Relaxed structures from a DFT study of Ti on Si's site at the 30° Shockley partial in Si (Fd-3m)

They can include metastable forms and reference structures, such as a clean host or a free molecule. Learned potentials proposed many of the starting structures, and made any amorphous part.

The defect in the dipole's cell (Si575Ti, charge +2), relaxed in r2SCAN:
576
Lattice="20.5541 -18.8822 0.9265 19.5229 18.8822 -0.7957 0 0 15.3992" pbc="T T T"
Si 11.99 9.029 -0.322
Si 27.572 9.815 -0.265
Si 16.499 5.888 -0.153
Si 25.389 6.665 -0.165
Si 25.364 9.016 -0.183
Si 14.225 9.823 -0.217
Si 14.243 12.198 -0.212
Si 16.553 3.53 -0.082
Si 23.235 3.525 -0.056
Si 23.177 5.88 -0.119
Si 18.725 6.666 -0.123
Si 18.704 9.025 -0.146
Si 20.928 9.804 -0.139
Si 20.936 12.163 -0.117
Si 23.156 12.947 -0.141
Si 16.487 12.961 -0.137
Si 16.54 15.324 -0.074
Si 23.192 15.305 -0.077
Si 21.024 2.739 -0.038
Si 18.784 16.108 -0.041
Si 12.38 -0.411 0.141
Si 18.922 -0.398 0.086
Si 14.553 0.388 0.072
Si 21.131 0.384 0.071
Si 12.423 -2.779 0.266
Si 25.753 -2.759 0.273
Si 28.088 -6.67 0.411
Si 10.289 -6.036 0.435
Si 10.282 -3.727 0.433
Si 8.049 -6.732 0.549
Si 30.322 -5.851 0.512
Si 30.327 -3.465 0.464
Si 5.875 -2.773 0.661
Si 32.589 -2.703 0.804
Si 5.955 -0.393 0.834
Si 3.79 0.41 0.923
Si 39.51 -0.403 1.03
Si 37.301 0.397 1.058
Si 32.785 -0.349 1.204
Si 4.066 2.763 1.157
Si 6.333 3.528 1.238
Si 6.379 5.892 1.319
Si 33.112 3.611 1.429
Si 33.135 5.949 1.487
Si 8.627 6.644 1.52
Si 28.691 6.746 1.646
Si 28.683 9.077 1.65
Si 10.876 9.834 1.58
Si 9.185 -0.624 1.712
Si 10.951 2.693 1.68
Si 30.904 2.885 1.694
Si 13.136 5.879 1.679
Si 15.353 9.034 1.721
Si 13.176 3.516 1.764
Si 26.548 3.546 1.818
Si 19.843 5.882 1.812
Si 26.504 5.9 1.757
Si 15.366 6.67 1.754
Si 22.062 6.662 1.806
Si 22.037 9.017 1.785
Si 17.585 9.81 1.773
Si 24.254 9.797 1.75
Si 24.252 12.148 1.769
Si 17.6 12.172 1.791
Si 19.831 12.952 1.812
Si 17.682 2.745 1.868
Si 24.35 2.744 1.876
Si 19.901 3.525 1.876
Si 19.882 15.312 1.879
Si 22.107 16.105 1.866
Si 15.6 -0.399 2.045
Si 22.26 -0.404 2.001
Si 28.814 -0.387 1.99
Si 11.246 0.367 2.038
Si 17.808 0.391 2.01
Si 24.457 0.388 1.981
Si 17.957 -16.122 2.087
Si 20.183 -15.326 2.068
Si 20.178 -3.538 2.121
Si 15.728 -2.754 2.132
Si 22.395 -2.758 2.131
Si 20.241 -12.967 2.152
Si 15.824 -12.159 2.206
Si 22.47 -12.184 2.168
Si 15.825 -9.809 2.234
Si 22.489 -9.823 2.201
Si 18.041 -9.029 2.197
Si 24.721 -9.046 2.248
Si 18.017 -6.674 2.185
Si 24.709 -6.683 2.229
Si 13.573 -5.904 2.246
Si 20.235 -5.894 2.176
Si 13.527 -3.55 2.194
Si 26.901 -3.535 2.234
Si 26.94 -5.899 2.308
Si 9.168 -2.883 2.324
Si 29.124 -2.714 2.316
Si 30.877 0.615 2.265
Si 29.201 -9.857 2.404
Si 11.389 -9.06 2.355
Si 11.376 -6.723 2.373
Si 31.45 -6.668 2.464
Si 6.941 -5.959 2.494
Si 6.959 -3.619 2.538
Si 33.695 -5.905 2.642
Si 33.74 -3.539 2.705
Si 7.253 0.365 2.689
Si 36.006 -2.774 2.792
Si 2.714 -0.407 2.832
Si 0.521 0.398 2.87
Si 36.278 -0.417 2.997
Si 34.11 0.388 3.053
Si 7.478 2.704 3.148
Si 34.2 2.762 3.298
Si 32.031 6.719 3.431
Si 9.748 3.43 3.536
Si 9.753 5.821 3.478
Si 11.992 9.025 3.531
Si 29.795 3.721 3.584
Si 29.791 6.03 3.566
Si 11.988 6.645 3.579
Si 14.23 9.807 3.638
Si 27.576 9.825 3.598
Si 14.254 12.174 3.65
Si 14.32 2.737 3.731
Si 27.659 2.766 3.741
Si 16.493 5.888 3.699
Si 23.18 5.884 3.734
Si 18.721 6.665 3.729
Si 25.39 6.676 3.687
Si 18.703 9.026 3.704
Si 25.366 9.028 3.67
Si 20.928 9.806 3.712
Si 20.939 12.166 3.732
Si 16.493 12.949 3.72
Si 23.163 12.948 3.708
Si 21.027 2.742 3.814
Si 16.547 3.528 3.773
Si 23.235 3.529 3.795
Si 16.551 15.31 3.791
Si 23.21 15.308 3.769
Si 18.789 16.103 3.817
Si 18.952 -0.396 3.932
Si 25.525 -0.404 3.942
Si 21.154 0.387 3.92
Si 27.696 0.398 3.888
Si 21.277 -16.119 3.986
Si 16.882 -15.317 4.034
Si 23.518 -15.325 4.013
Si 19.058 -2.752 4.036
Si 12.229 -0.427 4.048
Si 14.444 0.386 3.954
Si 16.921 -12.96 4.112
Si 23.579 -12.965 4.095
Si 19.14 -12.176 4.085
Si 19.149 -9.817 4.118
Si 21.373 -9.037 4.122
Si 21.353 -6.679 4.109
Si 16.905 -5.894 4.11
Si 23.578 -5.903 4.139
Si 16.849 -3.539 4.058
Si 23.526 -3.545 4.077
Si 12.416 -2.773 4.125
Si 25.746 -2.753 4.121
Si 25.82 -12.191 4.161
Si 25.846 -9.823 4.185
Si 14.716 -9.029 4.168
Si 14.694 -6.679 4.159
Si 12.51 -9.831 4.25
Si 28.086 -9.045 4.302
Si 28.094 -6.666 4.256
Si 10.244 -5.911 4.294
Si 10.223 -3.551 4.298
Si 30.345 -3.459 4.294
Si 8.041 -6.714 4.41
Si 30.331 -5.847 4.351
Si 5.915 -2.796 4.505
Si 32.633 -2.743 4.63
Si 6.126 -0.432 4.625
Si 3.915 0.39 4.729
Si 30.94 0.609 4.73
Si 39.516 -0.411 4.918
Si 33.002 -0.411 4.955
Si 37.333 0.396 4.964
Si 4.083 2.752 4.997
Si 6.345 3.517 5.072
Si 33.141 3.611 5.249
Si 6.387 5.885 5.16
Si 33.146 5.948 5.327
Si 30.944 2.858 5.404
Si 8.632 6.642 5.364
Si 10.874 9.838 5.429
Si 10.923 2.68 5.545
Si 13.126 5.868 5.535
Si 28.698 6.73 5.522
Si 28.688 9.065 5.513
Si 13.159 3.5 5.619
Si 26.503 5.9 5.608
Si 15.359 6.662 5.609
Si 15.351 9.028 5.58
Si 22.035 9.017 5.637
Si 17.585 9.805 5.627
Si 24.252 9.795 5.606
Si 24.246 12.145 5.627
Si 17.604 12.166 5.648
Si 29.001 -0.361 5.728
Si 17.688 2.747 5.717
Si 24.35 2.742 5.729
Si 19.907 3.527 5.729
Si 26.546 3.546 5.659
Si 19.845 5.883 5.663
Si 22.064 6.662 5.658
Si 19.834 12.95 5.664
Si 19.89 15.31 5.732
Si 22.117 16.106 5.712
Si 17.832 0.393 5.839
Si 17.965 -16.119 5.942
Si 20.187 -15.32 5.924
Si 15.634 -0.399 5.855
Si 22.251 -0.404 5.873
Si 24.448 0.388 5.86
Si 20.243 -12.961 6.003
Si 22.471 -12.176 6.02
Si 18.043 -9.028 6.048
Si 18.017 -6.673 6.038
Si 20.234 -5.894 6.028
Si 13.534 -3.555 6.043
Si 20.178 -3.538 5.973
Si 15.733 -2.754 5.975
Si 22.394 -2.758 5.982
Si 11.09 0.349 5.988
Si 15.832 -12.156 6.05
Si 15.827 -9.806 6.084
Si 22.492 -9.815 6.051
Si 24.725 -9.037 6.099
Si 24.719 -6.673 6.077
Si 13.578 -5.908 6.088
Si 26.923 -3.517 6.073
Si 29.159 -2.696 6.145
Si 11.39 -9.065 6.179
Si 11.379 -6.728 6.174
Si 26.953 -5.885 6.153
Si 29.203 -9.858 6.252
Si 31.446 -6.662 6.315
Si 9.141 -2.873 6.302
Si 6.933 -5.96 6.359
Si 6.939 -3.621 6.423
Si 33.697 -5.917 6.495
Si 33.747 -3.557 6.56
Si 36.005 -2.775 6.647
Si 2.775 -0.406 6.644
Si 7.087 0.394 6.641
Si 0.578 0.397 6.707
Si 36.229 -0.413 6.871
Si 34.051 0.415 6.907
Si 9.139 -0.62 6.955
Si 7.447 2.723 7.018
Si 34.184 2.772 7.146
Si 9.745 5.828 7.332
Si 32.038 6.718 7.273
Si 9.732 3.441 7.392
Si 29.857 3.563 7.401
Si 29.836 5.916 7.398
Si 11.983 6.648 7.43
Si 11.99 9.029 7.381
Si 16.498 5.89 7.55
Si 25.392 6.662 7.542
Si 25.365 9.014 7.523
Si 14.227 9.814 7.494
Si 27.573 9.812 7.451
Si 14.249 12.185 7.514
Si 14.331 2.736 7.578
Si 27.676 2.764 7.573
Si 16.551 3.532 7.621
Si 23.18 5.879 7.587
Si 18.724 6.667 7.58
Si 18.702 9.026 7.558
Si 20.927 9.805 7.564
Si 20.934 12.164 7.587
Si 23.154 12.948 7.562
Si 16.492 12.953 7.572
Si 16.55 15.314 7.648
Si 23.19 15.306 7.627
Si 27.862 0.421 7.668
Si 21.032 2.739 7.669
Si 23.245 3.524 7.652
Si 18.792 16.106 7.668
Si 21.29 -16.118 7.833
Si 12.377 -0.411 7.842
Si 18.926 -0.397 7.795
Si 25.651 -0.4 7.754
Si 14.55 0.389 7.773
Si 21.137 0.384 7.783
Si 16.877 -15.32 7.886
Si 23.529 -15.327 7.854
Si 23.585 -12.966 7.94
Si 19.139 -12.176 7.936
Si 16.843 -3.536 7.909
Si 23.538 -3.538 7.921
Si 19.054 -2.752 7.887
Si 16.92 -12.961 7.961
Si 25.826 -12.196 8.005
Si 19.152 -9.817 7.968
Si 25.849 -9.826 8.032
Si 14.712 -9.033 8.018
Si 21.375 -9.035 7.973
Si 14.685 -6.682 8.012
Si 21.36 -6.675 7.958
Si 16.897 -5.892 7.962
Si 23.586 -5.897 7.986
Si 12.421 -2.779 7.967
Si 25.765 -2.752 7.963
Si 12.498 -9.818 8.098
Si 28.094 -6.665 8.104
Si 10.287 -6.035 8.136
Si 10.281 -3.726 8.134
Si 30.338 -3.446 8.144
Si 28.087 -9.045 8.15
Si 30.327 -5.839 8.204
Si 8.049 -6.734 8.26
Si 5.873 -2.771 8.365
Si 32.629 -2.764 8.479
Si 5.95 -0.391 8.539
Si 3.783 0.41 8.631
Si 33.009 -0.443 8.804
Si 39.545 -0.408 8.755
Si 37.35 0.393 8.807
Si 4.064 2.763 8.859
Si 6.331 3.529 8.938
Si 6.378 5.893 9.019
Si 33.144 3.595 9.119
Si 33.146 5.937 9.172
Si 8.627 6.646 9.219
Si 30.95 2.823 9.33
Si 28.721 6.689 9.34
Si 10.873 9.841 9.279
Si 9.183 -0.623 9.412
Si 10.949 2.694 9.38
Si 13.134 5.88 9.38
Si 15.351 9.034 9.432
Si 28.699 9.038 9.351
Si 31.065 0.511 9.549
Si 13.173 3.516 9.464
Si 26.586 3.527 9.515
Si 19.843 5.881 9.514
Si 26.52 5.884 9.46
Si 15.364 6.67 9.459
Si 22.062 6.661 9.508
Si 22.037 9.017 9.486
Si 17.584 9.811 9.478
Si 24.253 9.796 9.453
Si 24.252 12.147 9.471
Si 17.599 12.173 9.503
Si 19.829 12.953 9.518
Si 17.682 2.744 9.568
Si 24.378 2.737 9.581
Si 19.902 3.524 9.578
Si 19.88 15.312 9.59
Si 22.106 16.106 9.572
Si 15.598 -0.4 9.745
Si 22.299 -0.403 9.702
Si 28.909 -0.391 9.651
Si 11.243 0.368 9.738
Si 17.805 0.39 9.711
Si 24.518 0.383 9.673
Si 17.966 -16.12 9.791
Si 20.19 -15.324 9.771
Si 20.185 -3.536 9.819
Si 15.727 -2.756 9.832
Si 22.406 -2.758 9.829
Si 20.245 -12.964 9.852
Si 15.831 -12.162 9.902
Si 22.473 -12.182 9.867
Si 15.827 -9.811 9.932
Si 22.492 -9.82 9.9
Si 18.043 -9.029 9.895
Si 24.724 -9.043 9.947
Si 18.02 -6.673 9.884
Si 24.714 -6.68 9.926
Si 13.572 -5.907 9.945
Si 20.239 -5.893 9.875
Si 13.527 -3.553 9.894
Si 26.914 -3.533 9.922
Si 26.947 -5.897 10.004
Si 9.167 -2.882 10.024
Si 29.143 -2.724 10.019
Si 29.2 -9.854 10.104
Si 11.392 -9.067 10.051
Si 11.375 -6.728 10.072
Si 31.444 -6.658 10.167
Si 6.941 -5.957 10.198
Si 6.958 -3.618 10.24
Si 33.687 -5.889 10.357
Si 33.718 -3.519 10.442
Si 7.253 0.367 10.39
Si 35.992 -2.766 10.498
Si 2.712 -0.407 10.549
Si 0.517 0.397 10.601
Si 36.248 -0.409 10.719
Si 34.056 0.366 10.807
Si 7.477 2.706 10.848
Si 34.199 2.747 11.003
Si 32.053 6.705 11.125
Si 9.747 3.433 11.236
Si 9.752 5.824 11.177
Si 11.989 9.03 11.231
Si 29.872 3.637 11.31
Si 29.828 5.972 11.272
Si 11.986 6.649 11.278
Si 14.224 9.819 11.344
Si 27.584 9.809 11.289
Si 14.318 2.736 11.43
Si 16.493 5.885 11.399
Si 23.187 5.879 11.43
Si 18.72 6.665 11.429
Si 25.399 6.667 11.384
Si 18.702 9.025 11.406
Si 25.37 9.02 11.367
Si 20.927 9.806 11.412
Si 14.241 12.192 11.363
Si 20.94 12.166 11.433
Si 23.163 12.949 11.408
Si 16.482 12.961 11.425
Si 21.034 2.74 11.511
Si 27.69 2.746 11.461
Si 16.545 3.526 11.471
Si 23.245 3.524 11.492
Si 16.531 15.324 11.501
Si 23.212 15.309 11.471
Si 18.773 16.106 11.523
Si 18.96 -0.398 11.626
Si 21.168 0.385 11.611
Si 27.762 0.367 11.619
Si 21.274 -16.118 11.693
Si 16.877 -15.318 11.737
Si 23.515 -15.325 11.716
Si 19.06 -2.753 11.733
Si 12.226 -0.428 11.747
Si 25.57 -0.431 11.652
Si 14.441 0.385 11.652
Si 16.922 -12.96 11.813
Si 23.577 -12.965 11.797
Si 19.14 -12.175 11.784
Si 19.151 -9.816 11.817
Si 21.375 -9.036 11.821
Si 21.357 -6.677 11.808
Si 16.905 -5.896 11.809
Si 23.584 -5.903 11.838
Si 16.85 -3.541 11.756
Si 23.534 -3.544 11.775
Si 12.415 -2.775 11.823
Si 25.768 -2.777 11.826
Si 25.818 -12.192 11.861
Si 12.509 -9.84 11.946
Si 25.844 -9.825 11.885
Si 14.717 -9.036 11.867
Si 14.694 -6.684 11.858
Ti 30.269 0.985 11.855
Si 28.082 -9.047 12.002
Si 28.087 -6.669 11.958
Si 10.245 -5.915 11.992
Si 10.224 -3.554 11.996
Si 30.335 -3.461 12.012
Si 8.046 -6.726 12.105
Si 30.317 -5.845 12.055
Si 5.915 -2.792 12.205
Si 32.565 -2.615 12.314
Si 6.13 -0.43 12.327
Si 3.921 0.391 12.434
Si 32.551 -0.201 12.535
Si 39.472 -0.408 12.639
Si 37.27 0.395 12.698
Si 4.084 2.754 12.699
Si 6.346 3.519 12.773
Si 6.386 5.887 12.86
Si 33.15 3.638 12.953
Si 33.157 5.966 13.035
Si 8.632 6.644 13.064
Si 10.873 9.843 13.129
Si 10.923 2.68 13.244
Si 13.126 5.869 13.233
Si 28.709 6.701 13.22
Si 28.694 9.045 13.201
Si 30.999 2.842 13.282
Si 13.159 3.501 13.318
Si 26.508 5.889 13.306
Si 15.359 6.662 13.307
Si 15.35 9.027 13.277
Si 22.037 9.015 13.333
Si 17.583 9.807 13.325
Si 24.253 9.794 13.299
Si 24.249 12.144 13.323
Si 17.602 12.169 13.344
Si 17.687 2.745 13.412
Si 24.357 2.74 13.426
Si 19.905 3.525 13.422
Si 26.559 3.534 13.376
Si 19.846 5.881 13.359
Si 22.064 6.66 13.351
Si 19.833 12.952 13.362
Si 19.887 15.311 13.429
Si 22.116 16.106 13.41
Si 15.633 -0.401 13.55
Si 17.832 0.39 13.53
Si 17.948 -16.12 13.65
Si 20.175 -15.322 13.627
Si 22.262 -0.407 13.561
Si 29.123 -0.344 13.636
Si 24.465 0.387 13.56
Si 20.237 -12.964 13.705
Si 22.466 -12.179 13.721
Si 18.047 -9.024 13.747
Si 18.019 -6.67 13.737
Si 20.237 -5.893 13.727
Si 13.534 -3.557 13.741
Si 20.18 -3.537 13.671
Si 15.733 -2.756 13.673
Si 22.399 -2.76 13.681
Si 11.093 0.349 13.687
Si 15.84 -12.146 13.752
Si 15.832 -9.799 13.785
Si 22.488 -9.818 13.751
Si 24.721 -9.042 13.799
Si 24.715 -6.679 13.779
Si 13.578 -5.911 13.786
Si 26.923 -3.527 13.792
Si 11.392 -9.071 13.876
Si 11.379 -6.733 13.871
Si 26.947 -5.893 13.858
Si 29.152 -2.705 13.878
Si 29.201 -9.855 13.952
Si 31.438 -6.656 14.014
Si 9.143 -2.873 14.001
Si 6.935 -5.96 14.05
Si 6.942 -3.622 14.118
Si 33.67 -5.858 14.189
Si 33.689 -3.473 14.244
Si 35.959 -2.746 14.345
Si 2.771 -0.406 14.342
Si 7.094 0.396 14.34
Si 0.572 0.397 14.402
Si 36.036 -0.374 14.564
Si 33.778 0.43 14.571
Si 9.143 -0.621 14.654
Si 7.45 2.724 14.717
Si 34.144 2.766 14.864
Si 9.746 5.829 15.031
Si 32.033 6.723 14.981
Si 9.734 3.442 15.092
Si 29.821 5.95 15.135
Si 11.984 6.649 15.128
Si 29.831 3.611 15.158
Si 14.332 2.736 15.276
Si 27.664 2.755 15.301
Si 27.789 0.401 15.408
Si 21.287 -16.118 15.532
Si 25.597 -0.408 15.484
Si 16.848 -15.327 15.591
Si 23.526 -15.327 15.554
Si 23.583 -12.967 15.64
Si 19.13 -12.181 15.638
Si 16.843 -3.536 15.608
Si 23.529 -3.544 15.626
Si 19.053 -2.753 15.585
Si 16.909 -12.966 15.666
Si 25.824 -12.198 15.706
Si 19.147 -9.82 15.669
Si 25.846 -9.829 15.733
Si 14.712 -9.031 15.719
Si 21.371 -9.039 15.673
Si 14.685 -6.68 15.712
Si 21.355 -6.679 15.659
Si 16.897 -5.892 15.661
Si 23.581 -5.902 15.688
Si 12.497 -9.814 15.801
Si 28.083 -9.049 15.852
